Relaxed structures from a DFT study of F at the Σ17 (530)[001] symmetric tilt grain boundary in bcc Mo

They can include metastable forms and reference structures, such as a clean host or a free molecule. Learned potentials proposed many of the starting structures, and made any amorphous part.

A slab (1 F and 144 Mo atoms), relaxed in r2SCAN with the first 24 atoms held:
145
Lattice="9.4523 0 0 4.7262 9.186 0 0 0 38.2" pbc="T T F"
Mo 6.023 6.921 17.161
Mo 9.173 6.921 17.161
Mo 12.324 6.921 17.161
Mo 4.504 4.785 17.497
Mo 7.655 4.785 17.497
Mo 10.805 4.785 17.497
Mo 2.467 2.535 18.453
Mo 5.617 2.535 18.453
Mo 8.768 2.535 18.453
Mo 0.922 0.34 18.576
Mo 4.073 0.34 18.576
Mo 7.224 0.34 18.576
Mo 3.309 4.919 19.626
Mo 6.46 4.919 19.626
Mo 9.611 4.919 19.626
Mo 4.865 7.111 19.786
Mo 8.016 7.111 19.786
Mo 11.166 7.111 19.786
Mo 2.136 0.156 20.697
Mo 5.287 0.156 20.697
Mo 8.438 0.156 20.697
Mo 3.657 2.296 21.05
Mo 6.808 2.296 21.05
Mo 9.958 2.296 21.05
Mo 4.361 4.057 6.492
Mo 7.511 4.056 6.492
Mo 10.662 4.056 6.492
Mo 2.78 2.099 6.912
Mo 5.931 2.099 6.912
Mo 9.082 2.099 6.912
Mo 5.929 9.106 7.471
Mo 9.08 9.106 7.471
Mo 12.231 9.106 7.471
Mo 4.352 6.977 7.934
Mo 7.502 6.977 7.934
Mo 10.653 6.977 7.934
Mo 2.779 4.777 8.415
Mo 5.93 4.777 8.415
Mo 9.08 4.777 8.415
Mo 4.355 2.584 9.036
Mo 7.506 2.584 9.036
Mo 10.656 2.584 9.036
Mo 2.776 0.432 9.539
Mo 5.926 0.432 9.539
Mo 9.077 0.432 9.539
Mo 5.928 7.446 10.055
Mo 9.079 7.446 10.055
Mo 12.229 7.446 10.055
Mo 4.356 5.301 10.603
Mo 7.506 5.301 10.603
Mo 10.657 5.301 10.603
Mo 2.776 3.143 11.17
Mo 5.927 3.143 11.171
Mo 9.077 3.143 11.171
Mo 1.2 0.973 11.714
Mo 4.351 0.973 11.714
Mo 7.501 0.973 11.714
Mo 4.35 8.009 12.229
Mo 7.501 8.009 12.229
Mo 10.652 8.009 12.229
Mo 5.93 5.856 12.776
Mo 9.08 5.856 12.776
Mo 12.231 5.856 12.776
Mo 4.352 3.684 13.319
Mo 7.503 3.684 13.319
Mo 10.654 3.684 13.319
Mo 2.769 1.529 13.871
Mo 5.92 1.529 13.871
Mo 9.071 1.529 13.871
Mo 5.921 8.548 14.402
Mo 9.072 8.548 14.402
Mo 12.223 8.548 14.402
Mo 4.375 6.406 14.927
Mo 7.526 6.406 14.927
Mo 10.677 6.406 14.927
Mo 2.804 4.208 15.453
Mo 5.954 4.208 15.453
Mo 9.105 4.208 15.453
Mo 1.133 2.083 16.062
Mo 4.284 2.083 16.062
Mo 7.434 2.083 16.062
Mo 7.427 9.075 16.515
Mo 10.578 9.075 16.515
Mo 13.729 9.074 16.515
Mo 5.072 4.443 21.68
Mo 8.223 4.443 21.68
Mo 11.374 4.443 21.68
Mo 3.501 6.641 22.148
Mo 6.651 6.641 22.147
Mo 9.803 6.641 22.147
Mo 5.163 8.768 22.747
Mo 8.314 8.767 22.747
Mo 11.464 8.768 22.747
Mo 2.009 1.776 23.276
Mo 5.16 1.776 23.276
Mo 8.311 1.775 23.276
Mo 3.558 3.921 23.799
Mo 6.709 3.92 23.799
Mo 9.86 3.92 23.799
Mo 5.13 6.086 24.33
Mo 8.281 6.085 24.329
Mo 11.432 6.086 24.331
Mo 6.713 8.241 24.886
Mo 9.863 8.242 24.886
Mo 13.014 8.241 24.887
Mo 3.563 1.228 25.423
Mo 6.715 1.228 25.428
Mo 9.863 1.229 25.428
Mo 1.983 3.383 25.971
Mo 5.133 3.384 25.972
Mo 8.284 3.381 25.969
Mo 3.557 5.535 26.494
Mo 6.706 5.534 26.493
Mo 9.861 5.534 26.494
Mo 5.128 7.704 27.038
Mo 8.282 7.7 27.03
Mo 11.435 7.705 27.039
Mo 1.981 0.673 27.591
Mo 5.142 0.672 27.592
Mo 8.287 0.673 27.595
Mo 3.557 2.82 28.14
Mo 6.706 2.822 28.147
Mo 9.86 2.821 28.148
Mo 5.127 4.992 28.669
Mo 8.281 4.992 28.654
Mo 11.435 4.991 28.669
Mo 6.698 7.153 29.176
Mo 9.869 7.153 29.177
Mo 13.01 7.152 29.183
Mo 3.557 0.147 29.755
Mo 0.406 0.155 29.801
Mo 6.707 0.157 29.804
Mo 1.981 2.345 30.258
Mo 5.128 2.345 30.257
Mo 8.28 2.364 30.271
Mo 3.556 4.469 30.725
Mo 6.699 4.455 30.738
Mo 9.866 4.454 30.741
Mo 8.281 6.597 31.214
Mo 5.147 6.687 31.295
Mo 11.416 6.686 31.293
Mo 13.012 8.621 31.72
Mo 6.786 8.656 31.776
Mo 9.783 8.659 31.774
F 3.557 0.067 33.168

A slab (1 F and 143 Mo atoms), relaxed in r2SCAN with the first 24 atoms held:
144
Lattice="9.4523 0 0 4.7262 9.186 0 0 0 38.2" pbc="T T F"
Mo 6.023 6.921 17.161
Mo 9.173 6.921 17.161
Mo 12.324 6.921 17.161
Mo 4.504 4.785 17.497
Mo 7.655 4.785 17.497
Mo 10.805 4.785 17.497
Mo 2.467 2.535 18.453
Mo 5.617 2.535 18.453
Mo 8.768 2.535 18.453
Mo 0.922 0.34 18.576
Mo 4.073 0.34 18.576
Mo 7.224 0.34 18.576
Mo 3.309 4.919 19.626
Mo 6.46 4.919 19.626
Mo 9.611 4.919 19.626
Mo 4.865 7.111 19.786
Mo 8.016 7.111 19.786
Mo 11.166 7.111 19.786
Mo 2.136 0.156 20.697
Mo 5.287 0.156 20.697
Mo 8.438 0.156 20.697
Mo 3.657 2.296 21.05
Mo 6.808 2.296 21.05
Mo 9.958 2.296 21.05
Mo 4.358 4.059 6.492
Mo 7.509 4.059 6.492
Mo 10.66 4.059 6.492
Mo 2.778 2.101 6.912
Mo 5.928 2.101 6.912
Mo 9.079 2.101 6.912
Mo 5.927 9.108 7.47
Mo 9.077 9.108 7.47
Mo 12.228 9.108 7.471
Mo 4.349 6.979 7.934
Mo 7.5 6.979 7.934
Mo 10.651 6.979 7.934
Mo 2.777 4.779 8.415
Mo 5.927 4.779 8.415
Mo 9.078 4.779 8.415
Mo 4.353 2.586 9.036
Mo 7.503 2.586 9.036
Mo 10.654 2.586 9.036
Mo 2.774 0.434 9.539
Mo 5.924 0.433 9.539
Mo 9.075 0.433 9.539
Mo 5.926 7.448 10.055
Mo 9.077 7.448 10.055
Mo 12.227 7.448 10.055
Mo 4.354 5.302 10.603
Mo 7.505 5.302 10.603
Mo 10.655 5.302 10.603
Mo 2.774 3.145 11.171
Mo 5.925 3.145 11.171
Mo 9.076 3.145 11.171
Mo 1.198 0.975 11.714
Mo 4.349 0.975 11.714
Mo 7.5 0.975 11.714
Mo 4.349 8.01 12.229
Mo 7.499 8.01 12.229
Mo 10.65 8.01 12.229
Mo 5.928 5.857 12.777
Mo 9.079 5.857 12.776
Mo 12.23 5.857 12.776
Mo 4.351 3.686 13.319
Mo 7.502 3.686 13.319
Mo 10.652 3.685 13.319
Mo 2.767 1.53 13.872
Mo 5.918 1.53 13.871
Mo 9.069 1.53 13.871
Mo 5.921 8.549 14.403
Mo 9.071 8.549 14.402
Mo 12.222 8.549 14.402
Mo 4.374 6.406 14.927
Mo 7.525 6.406 14.927
Mo 10.676 6.407 14.927
Mo 2.803 4.209 15.453
Mo 5.953 4.208 15.452
Mo 9.104 4.208 15.453
Mo 1.132 2.084 16.062
Mo 4.282 2.083 16.061
Mo 7.433 2.083 16.062
Mo 7.426 9.075 16.515
Mo 10.577 9.075 16.516
Mo 13.728 9.075 16.515
Mo 5.072 4.441 21.681
Mo 8.223 4.442 21.681
Mo 11.373 4.441 21.681
Mo 3.501 6.639 22.149
Mo 6.655 6.639 22.149
Mo 9.804 6.64 22.146
Mo 5.163 8.759 22.741
Mo 8.313 8.764 22.747
Mo 11.465 8.765 22.747
Mo 2.01 1.772 23.276
Mo 5.161 1.771 23.279
Mo 8.314 1.773 23.278
Mo 3.558 3.913 23.799
Mo 6.712 3.913 23.799
Mo 9.861 3.92 23.801
Mo 5.132 6.078 24.329
Mo 8.285 6.08 24.333
Mo 11.431 6.08 24.334
Mo 6.715 8.241 24.888
Mo 9.865 8.235 24.882
Mo 13.014 8.241 24.887
Mo 3.566 1.217 25.43
Mo 6.712 1.218 25.431
Mo 9.865 1.222 25.417
Mo 1.985 3.373 25.974
Mo 5.136 3.372 25.972
Mo 8.287 3.373 25.977
Mo 3.56 5.522 26.48
Mo 6.71 5.521 26.481
Mo 9.861 5.531 26.51
Mo 5.134 7.69 27.023
Mo 8.289 7.688 27.036
Mo 11.434 7.69 27.039
Mo 1.991 0.668 27.601
Mo 5.139 0.658 27.592
Mo 8.284 0.668 27.601
Mo 3.561 2.81 28.146
Mo 6.708 2.81 28.149
Mo 9.863 2.815 28.138
Mo 5.132 4.98 28.66
Mo 8.292 4.989 28.685
Mo 11.427 4.989 28.683
Mo 6.701 7.145 29.15
Mo 13.026 7.146 29.151
Mo 9.863 7.186 29.223
Mo 0.408 0.147 29.783
Mo 3.572 0.133 29.768
Mo 6.697 0.135 29.775
Mo 5.133 2.274 30.236
Mo 1.971 2.367 30.267
Mo 8.306 2.364 30.267
Mo 9.856 4.398 30.747
Mo 3.569 4.492 30.712
Mo 6.703 4.493 30.714
Mo 5.138 6.647 31.244
Mo 8.187 6.687 31.316
Mo 11.537 6.688 31.309
Mo 6.746 8.611 31.691
Mo 12.979 8.615 31.692
F 9.865 5.86 32.473

A slab (143 Mo atoms), relaxed in r2SCAN with the first 24 atoms held:
143
Lattice="9.4523 0 0 4.7262 9.186 0 0 0 38.2" pbc="T T F"
Mo 6.023 6.921 17.161
Mo 9.174 6.921 17.161
Mo 12.324 6.921 17.161
Mo 4.504 4.785 17.497
Mo 7.655 4.785 17.497
Mo 10.806 4.785 17.497
Mo 2.467 2.535 18.453
Mo 5.617 2.535 18.453
Mo 8.768 2.535 18.453
Mo 0.922 0.34 18.576
Mo 4.073 0.34 18.576
Mo 7.223 0.34 18.576
Mo 3.309 4.919 19.626
Mo 6.46 4.919 19.626
Mo 9.611 4.919 19.626
Mo 4.865 7.111 19.786
Mo 8.016 7.111 19.786
Mo 11.167 7.111 19.786
Mo 2.136 0.156 20.697
Mo 5.287 0.156 20.697
Mo 8.438 0.156 20.697
Mo 3.657 2.296 21.05
Mo 6.808 2.296 21.05
Mo 9.959 2.296 21.05
Mo 4.355 4.061 6.493
Mo 7.506 4.06 6.493
Mo 10.657 4.06 6.493
Mo 2.775 2.103 6.913
Mo 5.925 2.103 6.913
Mo 9.076 2.103 6.913
Mo 5.924 9.11 7.472
Mo 9.074 9.11 7.471
Mo 12.225 9.11 7.472
Mo 4.347 6.981 7.935
Mo 7.497 6.981 7.935
Mo 10.648 6.982 7.935
Mo 2.774 4.781 8.416
Mo 5.925 4.781 8.416
Mo 9.075 4.781 8.416
Mo 4.35 2.588 9.037
Mo 7.501 2.588 9.037
Mo 10.651 2.588 9.037
Mo 2.771 0.435 9.54
Mo 5.922 0.435 9.54
Mo 9.072 0.435 9.54
Mo 5.923 7.45 10.056
Mo 9.074 7.45 10.056
Mo 12.225 7.45 10.056
Mo 4.352 5.304 10.603
Mo 7.502 5.304 10.603
Mo 10.653 5.304 10.603
Mo 2.772 3.146 11.171
Mo 5.923 3.146 11.171
Mo 9.073 3.146 11.171
Mo 1.196 0.976 11.715
Mo 4.347 0.976 11.715
Mo 7.498 0.976 11.715
Mo 4.347 8.011 12.23
Mo 7.498 8.011 12.23
Mo 10.648 8.011 12.23
Mo 5.927 5.858 12.777
Mo 9.077 5.858 12.777
Mo 12.228 5.858 12.777
Mo 4.349 3.687 13.319
Mo 7.5 3.687 13.319
Mo 10.651 3.686 13.319
Mo 2.766 1.531 13.872
Mo 5.917 1.53 13.872
Mo 9.068 1.53 13.872
Mo 5.92 8.55 14.403
Mo 9.07 8.549 14.403
Mo 12.221 8.55 14.403
Mo 4.373 6.407 14.928
Mo 7.524 6.407 14.927
Mo 10.675 6.407 14.927
Mo 2.802 4.209 15.453
Mo 5.953 4.209 15.452
Mo 9.103 4.209 15.453
Mo 1.132 2.084 16.062
Mo 4.282 2.083 16.062
Mo 7.433 2.083 16.062
Mo 7.426 9.075 16.516
Mo 10.577 9.076 16.516
Mo 13.728 9.075 16.516
Mo 5.073 4.442 21.678
Mo 8.223 4.442 21.679
Mo 11.374 4.443 21.679
Mo 9.804 6.642 22.146
Mo 3.502 6.641 22.151
Mo 6.654 6.642 22.152
Mo 5.163 8.764 22.742
Mo 8.314 8.769 22.748
Mo 11.467 8.77 22.747
Mo 2.01 1.775 23.276
Mo 5.163 1.776 23.278
Mo 8.316 1.776 23.279
Mo 3.56 3.917 23.799
Mo 6.713 3.918 23.799
Mo 9.863 3.924 23.798
Mo 5.132 6.085 24.328
Mo 8.284 6.086 24.33
Mo 11.434 6.087 24.332
Mo 6.714 8.247 24.89
Mo 9.865 8.24 24.881
Mo 13.016 8.245 24.889
Mo 3.568 1.225 25.434
Mo 6.715 1.226 25.433
Mo 9.868 1.231 25.417
Mo 1.988 3.377 25.968
Mo 5.137 3.382 25.972
Mo 8.288 3.378 25.972
Mo 3.563 5.531 26.484
Mo 6.711 5.531 26.483
Mo 9.863 5.537 26.499
Mo 5.136 7.708 27.032
Mo 8.294 7.699 27.035
Mo 11.433 7.702 27.039
Mo 1.997 0.677 27.6
Mo 5.141 0.666 27.589
Mo 8.284 0.673 27.597
Mo 9.864 2.819 28.143
Mo 3.567 2.828 28.154
Mo 6.708 2.827 28.154
Mo 8.29 4.99 28.65
Mo 11.434 4.988 28.648
Mo 5.135 4.993 28.661
Mo 6.717 7.138 29.166
Mo 13.015 7.139 29.167
Mo 9.865 7.184 29.21
Mo 0.411 0.147 29.807
Mo 3.566 0.154 29.768
Mo 6.712 0.156 29.778
Mo 5.135 2.316 30.227
Mo 1.976 2.389 30.268
Mo 8.305 2.384 30.263
Mo 9.859 4.47 30.749
Mo 3.559 4.51 30.754
Mo 6.717 4.514 30.754
Mo 8.248 6.617 31.206
Mo 11.482 6.619 31.198
Mo 5.139 6.666 31.252
Mo 6.731 8.66 31.669
Mo 12.997 8.669 31.672

A slab (1 F and 143 Mo atoms), relaxed in r2SCAN with the first 24 atoms held:
144
Lattice="9.4523 0 0 4.7262 9.186 0 0 0 38.2" pbc="T T F"
Mo 6.023 6.921 17.161
Mo 9.173 6.921 17.161
Mo 12.324 6.921 17.161
Mo 4.504 4.785 17.497
Mo 7.655 4.785 17.497
Mo 10.805 4.785 17.497
Mo 2.467 2.535 18.453
Mo 5.617 2.535 18.453
Mo 8.768 2.535 18.453
Mo 0.922 0.34 18.576
Mo 4.073 0.34 18.576
Mo 7.224 0.34 18.576
Mo 3.309 4.919 19.626
Mo 6.46 4.919 19.626
Mo 9.611 4.919 19.626
Mo 4.865 7.111 19.786
Mo 8.016 7.111 19.786
Mo 11.166 7.111 19.786
Mo 2.136 0.156 20.697
Mo 5.287 0.156 20.697
Mo 8.438 0.156 20.697
Mo 3.657 2.296 21.05
Mo 6.808 2.296 21.05
Mo 9.958 2.296 21.05
Mo 4.359 4.057 6.492
Mo 7.51 4.057 6.492
Mo 10.661 4.057 6.492
Mo 2.779 2.1 6.912
Mo 5.929 2.1 6.912
Mo 9.08 2.1 6.912
Mo 5.928 9.106 7.471
Mo 9.078 9.106 7.471
Mo 12.229 9.106 7.471
Mo 4.351 6.978 7.934
Mo 7.501 6.978 7.934
Mo 10.652 6.978 7.934
Mo 2.778 4.777 8.415
Mo 5.928 4.777 8.415
Mo 9.079 4.777 8.415
Mo 4.354 2.585 9.036
Mo 7.504 2.585 9.036
Mo 10.655 2.585 9.036
Mo 2.775 0.432 9.539
Mo 5.925 0.432 9.54
Mo 9.076 0.432 9.54
Mo 5.927 7.447 10.055
Mo 9.078 7.447 10.055
Mo 12.228 7.447 10.055
Mo 4.355 5.301 10.603
Mo 7.505 5.301 10.603
Mo 10.656 5.301 10.603
Mo 2.775 3.143 11.17
Mo 5.926 3.143 11.17
Mo 9.076 3.143 11.171
Mo 1.199 0.973 11.714
Mo 4.35 0.973 11.714
Mo 7.501 0.973 11.714
Mo 4.349 8.009 12.229
Mo 7.5 8.009 12.229
Mo 10.651 8.009 12.229
Mo 5.929 5.856 12.777
Mo 9.08 5.856 12.777
Mo 12.231 5.856 12.777
Mo 4.351 3.684 13.319
Mo 7.502 3.684 13.319
Mo 10.653 3.684 13.319
Mo 2.768 1.529 13.872
Mo 5.919 1.528 13.871
Mo 9.07 1.528 13.871
Mo 5.921 8.548 14.402
Mo 9.072 8.547 14.402
Mo 12.223 8.548 14.402
Mo 4.375 6.405 14.927
Mo 7.526 6.406 14.927
Mo 10.676 6.406 14.927
Mo 2.803 4.208 15.453
Mo 5.954 4.207 15.452
Mo 9.104 4.208 15.453
Mo 1.133 2.083 16.062
Mo 4.283 2.083 16.062
Mo 7.434 2.083 16.062
Mo 7.427 9.074 16.515
Mo 10.577 9.075 16.516
Mo 13.728 9.074 16.515
Mo 5.071 4.439 21.677
Mo 8.223 4.439 21.679
Mo 11.373 4.44 21.679
Mo 9.803 6.639 22.147
Mo 3.5 6.639 22.152
Mo 6.653 6.64 22.154
Mo 5.162 8.761 22.739
Mo 8.312 8.764 22.746
Mo 11.464 8.767 22.746
Mo 2.007 1.771 23.277
Mo 5.159 1.772 23.28
Mo 8.312 1.773 23.28
Mo 3.557 3.914 23.799
Mo 6.709 3.913 23.8
Mo 9.859 3.921 23.798
Mo 5.129 6.08 24.326
Mo 8.281 6.081 24.331
Mo 11.43 6.082 24.333
Mo 6.711 8.242 24.893
Mo 9.863 8.234 24.883
Mo 13.012 8.24 24.89
Mo 3.57 1.222 25.432
Mo 6.715 1.22 25.436
Mo 9.867 1.225 25.414
Mo 1.985 3.37 25.969
Mo 5.135 3.378 25.974
Mo 8.283 3.374 25.973
Mo 3.557 5.527 26.486
Mo 6.706 5.527 26.488
Mo 9.857 5.534 26.5
Mo 5.128 7.699 27.025
Mo 8.287 7.693 27.036
Mo 11.424 7.694 27.043
Mo 1.986 0.665 27.608
Mo 5.132 0.653 27.589
Mo 8.278 0.669 27.593
Mo 9.853 2.819 28.14
Mo 3.562 2.821 28.152
Mo 6.702 2.817 28.157
Mo 11.425 4.985 28.65
Mo 5.127 4.988 28.659
Mo 8.281 4.983 28.655
Mo 6.709 7.137 29.175
Mo 13.003 7.141 29.178
Mo 9.863 7.169 29.236
Mo 6.739 0.141 29.776
Mo 0.44 0.163 29.761
Mo 3.569 0.154 29.772
Mo 5.135 2.303 30.219
Mo 8.316 2.342 30.267
Mo 1.987 2.38 30.266
Mo 6.714 4.498 30.749
Mo 3.539 4.521 30.75
Mo 9.852 4.458 30.754
Mo 8.208 6.598 31.208
Mo 5.105 6.671 31.228
Mo 11.427 6.574 31.272
Mo 12.957 8.612 31.735
Mo 6.649 8.725 31.653
F 11.573 7.749 33.03

A slab (1 F and 144 Mo atoms), relaxed in r2SCAN with the first 24 atoms held:
145
Lattice="9.4523 0 0 4.7262 9.186 0 0 0 38.2" pbc="T T F"
Mo 6.023 6.921 17.161
Mo 9.173 6.921 17.161
Mo 12.324 6.921 17.161
Mo 4.504 4.785 17.497
Mo 7.655 4.785 17.497
Mo 10.805 4.785 17.497
Mo 2.467 2.535 18.453
Mo 5.617 2.535 18.453
Mo 8.768 2.535 18.453
Mo 0.922 0.34 18.576
Mo 4.073 0.34 18.576
Mo 7.224 0.34 18.576
Mo 3.309 4.919 19.626
Mo 6.46 4.919 19.626
Mo 9.611 4.919 19.626
Mo 4.865 7.111 19.786
Mo 8.016 7.111 19.786
Mo 11.166 7.111 19.786
Mo 2.136 0.156 20.697
Mo 5.287 0.156 20.697
Mo 8.438 0.156 20.697
Mo 3.657 2.296 21.05
Mo 6.808 2.296 21.05
Mo 9.958 2.296 21.05
Mo 4.357 4.056 6.492
Mo 7.508 4.056 6.492
Mo 10.658 4.056 6.492
Mo 2.777 2.099 6.912
Mo 5.927 2.099 6.912
Mo 9.078 2.099 6.912
Mo 5.925 9.106 7.47
Mo 9.076 9.106 7.47
Mo 12.227 9.106 7.47
Mo 4.348 6.977 7.934
Mo 7.499 6.977 7.934
Mo 10.65 6.977 7.934
Mo 2.775 4.777 8.415
Mo 5.926 4.777 8.415
Mo 9.077 4.777 8.415
Mo 4.351 2.584 9.036
Mo 7.502 2.584 9.036
Mo 10.653 2.584 9.036
Mo 2.772 0.432 9.539
Mo 5.923 0.431 9.539
Mo 9.074 0.431 9.539
Mo 5.925 7.446 10.055
Mo 9.076 7.446 10.055
Mo 12.226 7.446 10.055
Mo 4.353 5.301 10.602
Mo 7.504 5.301 10.602
Mo 10.654 5.301 10.602
Mo 2.773 3.143 11.17
Mo 5.924 3.143 11.17
Mo 9.075 3.143 11.17
Mo 1.197 0.973 11.714
Mo 4.348 0.973 11.714
Mo 7.499 0.973 11.714
Mo 4.348 8.008 12.229
Mo 7.499 8.008 12.229
Mo 10.65 8.008 12.229
Mo 5.927 5.856 12.776
Mo 9.078 5.856 12.776
Mo 12.229 5.856 12.776
Mo 4.35 3.684 13.319
Mo 7.501 3.684 13.319
Mo 10.652 3.684 13.319
Mo 2.767 1.528 13.871
Mo 5.918 1.528 13.871
Mo 9.069 1.528 13.871
Mo 5.92 8.548 14.402
Mo 9.071 8.548 14.402
Mo 12.221 8.548 14.402
Mo 4.374 6.405 14.927
Mo 7.525 6.405 14.927
Mo 10.675 6.405 14.927
Mo 2.802 4.208 15.452
Mo 5.953 4.208 15.453
Mo 9.104 4.208 15.453
Mo 1.132 2.083 16.062
Mo 4.283 2.083 16.062
Mo 7.433 2.083 16.062
Mo 7.426 9.074 16.515
Mo 10.577 9.074 16.515
Mo 13.728 9.074 16.515
Mo 5.073 4.442 21.68
Mo 8.224 4.442 21.681
Mo 11.374 4.442 21.681
Mo 3.502 6.64 22.147
Mo 6.653 6.641 22.147
Mo 9.804 6.639 22.146
Mo 5.164 8.766 22.747
Mo 8.314 8.767 22.748
Mo 11.465 8.765 22.745
Mo 2.01 1.774 23.276
Mo 5.161 1.774 23.278
Mo 8.313 1.774 23.278
Mo 3.56 3.918 23.801
Mo 6.711 3.919 23.798
Mo 9.862 3.918 23.802
Mo 5.133 6.082 24.33
Mo 8.284 6.082 24.329
Mo 11.434 6.082 24.332
Mo 6.715 8.244 24.889
Mo 9.866 8.237 24.883
Mo 13.017 8.237 24.883
Mo 3.565 1.227 25.427
Mo 6.716 1.226 25.426
Mo 9.868 1.228 25.428
Mo 1.986 3.376 25.978
Mo 5.136 3.382 25.975
Mo 8.288 3.383 25.974
Mo 3.559 5.526 26.492
Mo 6.711 5.532 26.493
Mo 9.864 5.526 26.494
Mo 5.135 7.698 27.028
Mo 8.285 7.698 27.028
Mo 11.436 7.691 27.032
Mo 1.99 0.686 27.611
Mo 5.148 0.67 27.582
Mo 8.283 0.67 27.581
Mo 3.56 2.816 28.16
Mo 6.712 2.819 28.151
Mo 9.862 2.815 28.163
Mo 5.135 4.992 28.669
Mo 8.287 4.993 28.668
Mo 11.436 4.965 28.677
Mo 6.713 7.149 29.174
Mo 9.866 7.138 29.165
Mo 13.013 7.137 29.165
Mo 0.394 0.141 29.75
Mo 3.581 0.145 29.75
Mo 6.714 0.147 29.783
Mo 5.145 2.35 30.252
Mo 8.276 2.353 30.251
Mo 1.987 2.345 30.414
Mo 3.565 4.481 30.736
Mo 6.712 4.511 30.738
Mo 9.857 4.48 30.74
Mo 5.149 6.67 31.284
Mo 8.278 6.671 31.279
Mo 11.44 6.67 31.286
Mo 9.89 8.625 31.699
Mo 12.999 8.615 31.704
Mo 6.714 8.804 31.676
F 1.986 1.48 32.497

A slab (1 F and 144 Mo atoms), relaxed in r2SCAN with the first 24 atoms held:
145
Lattice="9.4523 0 0 4.7262 9.186 0 0 0 38.2" pbc="T T F"
Mo 6.023 6.921 17.161
Mo 9.173 6.921 17.161
Mo 12.324 6.921 17.161
Mo 4.504 4.785 17.497
Mo 7.655 4.785 17.497
Mo 10.805 4.785 17.497
Mo 2.467 2.535 18.453
Mo 5.617 2.535 18.453
Mo 8.768 2.535 18.453
Mo 0.922 0.34 18.576
Mo 4.073 0.34 18.576
Mo 7.224 0.34 18.576
Mo 3.309 4.919 19.626
Mo 6.46 4.919 19.626
Mo 9.611 4.919 19.626
Mo 4.865 7.111 19.786
Mo 8.016 7.111 19.786
Mo 11.166 7.111 19.786
Mo 2.136 0.156 20.697
Mo 5.287 0.156 20.697
Mo 8.438 0.156 20.697
Mo 3.657 2.296 21.05
Mo 6.808 2.296 21.05
Mo 9.958 2.296 21.05
Mo 4.352 4.059 6.492
Mo 7.502 4.059 6.492
Mo 10.653 4.059 6.492
Mo 2.771 2.102 6.912
Mo 5.922 2.102 6.912
Mo 9.073 2.102 6.912
Mo 5.92 9.109 7.47
Mo 9.071 9.109 7.47
Mo 12.222 9.109 7.47
Mo 4.343 6.98 7.934
Mo 7.494 6.98 7.934
Mo 10.645 6.98 7.934
Mo 2.771 4.779 8.415
Mo 5.922 4.779 8.415
Mo 9.072 4.779 8.415
Mo 4.347 2.587 9.036
Mo 7.498 2.587 9.036
Mo 10.649 2.587 9.036
Mo 2.768 0.434 9.539
Mo 5.919 0.434 9.539
Mo 9.07 0.434 9.539
Mo 5.921 7.449 10.055
Mo 9.071 7.449 10.055
Mo 12.222 7.449 10.055
Mo 4.349 5.303 10.602
Mo 7.5 5.303 10.602
Mo 10.65 5.303 10.602
Mo 2.769 3.145 11.17
Mo 5.92 3.145 11.17
Mo 9.071 3.145 11.17
Mo 1.194 0.975 11.714
Mo 4.345 0.975 11.714
Mo 7.495 0.975 11.714
Mo 4.345 8.011 12.229
Mo 7.496 8.011 12.229
Mo 10.646 8.011 12.229
Mo 5.925 5.858 12.776
Mo 9.075 5.858 12.776
Mo 12.226 5.858 12.776
Mo 4.347 3.686 13.319
Mo 7.498 3.686 13.319
Mo 10.649 3.686 13.319
Mo 2.764 1.53 13.871
Mo 5.915 1.53 13.871
Mo 9.066 1.53 13.871
Mo 5.918 8.549 14.402
Mo 9.069 8.549 14.402
Mo 12.219 8.549 14.402
Mo 4.372 6.407 14.927
Mo 7.523 6.407 14.927
Mo 10.674 6.407 14.927
Mo 2.801 4.209 15.452
Mo 5.952 4.209 15.452
Mo 9.103 4.209 15.452
Mo 1.13 2.083 16.062
Mo 4.281 2.084 16.062
Mo 7.432 2.084 16.062
Mo 7.425 9.075 16.515
Mo 10.576 9.075 16.515
Mo 13.727 9.075 16.515
Mo 5.074 4.441 21.68
Mo 8.225 4.441 21.68
Mo 11.375 4.441 21.68
Mo 3.503 6.639 22.147
Mo 6.654 6.639 22.147
Mo 9.804 6.639 22.147
Mo 5.165 8.767 22.747
Mo 8.315 8.765 22.746
Mo 11.466 8.766 22.747
Mo 2.011 1.773 23.277
Mo 5.162 1.773 23.277
Mo 8.313 1.774 23.276
Mo 3.561 3.917 23.799
Mo 6.712 3.917 23.8
Mo 9.863 3.917 23.8
Mo 5.133 6.083 24.33
Mo 8.284 6.082 24.331
Mo 11.436 6.082 24.33
Mo 6.715 8.238 24.886
Mo 9.867 8.238 24.886
Mo 13.017 8.24 24.887
Mo 3.566 1.224 25.427
Mo 6.717 1.224 25.428
Mo 9.867 1.225 25.428
Mo 1.987 3.377 25.972
Mo 5.138 3.378 25.971
Mo 8.288 3.376 25.973
Mo 3.562 5.53 26.492
Mo 6.714 5.528 26.491
Mo 9.862 5.527 26.49
Mo 5.136 7.699 27.033
Mo 8.286 7.696 27.035
Mo 11.437 7.698 27.033
Mo 1.993 0.666 27.594
Mo 5.139 0.667 27.593
Mo 8.292 0.667 27.605
Mo 9.863 2.815 28.15
Mo 3.563 2.812 28.15
Mo 6.713 2.815 28.151
Mo 5.136 4.989 28.66
Mo 8.286 4.985 28.664
Mo 11.438 4.987 28.66
Mo 6.711 7.141 29.17
Mo 9.868 7.139 29.169
Mo 13.016 7.149 29.172
Mo 0.409 0.147 29.793
Mo 3.562 0.143 29.8
Mo 6.714 0.145 29.792
Mo 8.288 2.34 30.262
Mo 1.988 2.351 30.264
Mo 5.132 2.355 30.265
Mo 3.562 4.473 30.733
Mo 6.71 4.463 30.73
Mo 9.865 4.464 30.729
Mo 5.125 6.653 31.273
Mo 8.287 6.659 31.283
Mo 11.451 6.651 31.277
Mo 6.734 8.617 31.711
Mo 9.852 8.602 31.715
Mo 13.015 8.677 31.834
F 8.296 0.322 33.528
